Relaxed crystal structures

Mo2Te3Se (P63/mmc), relaxed in r2SCAN+rVV10:
{"group": "P6_3/mmc", "cell": {"a": 6.962, "c": 14.027}, "sites": [["Mo", "2d", "1/3", "2/3", 0.75], ["Mo", "6h", 0.1724, 0.3448, 0.25], ["Se", "4f", "1/3", "2/3", 0.1329], ["Te", "12k", 0.1662, 0.3324, 0.6215]]}

Mo2SeS3 (P63/mmc), relaxed in r2SCAN+rVV10:
{"group": "P6_3/mmc", "cell": {"a": 6.408, "c": 12.639}, "sites": [["Mo", "2d", "1/3", "2/3", 0.75], ["Mo", "6h", 0.1641, 0.3282, 0.25], ["Se", "4f", "1/3", "2/3", 0.1169], ["S", "12k", 0.1667, 0.3334, 0.6275]]}

Nb4WSe10 (R3m), relaxed in r2SCAN+rVV10:
{"group": "R3m", "cell": {"a": 3.437, "c": 97.058}, "sites": [["Nb", "3a", 0, 0, 0], ["Nb", "3a", 0, 0, 0.2006], ["Nb", "3a", 0, 0, 0.4002], ["Nb", "3a", 0, 0, 0.8004], ["W", "3a", 0, 0, 0.6004], ["Se", "3a", 0, 0, 0.0496], ["Se", "3a", 0, 0, 0.0842], ["Se", "3a", 0, 0, 0.2504], ["Se", "3a", 0, 0, 0.2837], ["Se", "3a", 0, 0, 0.4498], ["Se", "3a", 0, 0, 0.4844], ["Se", "3a", 0, 0, 0.6494], ["Se", "3a", 0, 0, 0.684], ["Se", "3a", 0, 0, 0.85], ["Se", "3a", 0, 0, 0.8846]]}

Nb4WSe10 (Cmcm), relaxed in r2SCAN+rVV10:
{"group": "Cmcm", "cell": {"a": 17.112, "b": 5.968, "c": 12.821}, "sites": [["W", "4c", 0, 0.0047, 0.25], ["Nb", "8g", 0.1942, 0.0103, 0.25], ["Nb", "8g", 0.4067, -0.0055, 0.25], ["Se", "8f", 0, 0.3237, 0.1156], ["Se", "16h", 0.2012, 0.3449, 0.1219], ["Se", "16h", 0.4027, 0.3348, 0.1213]]}
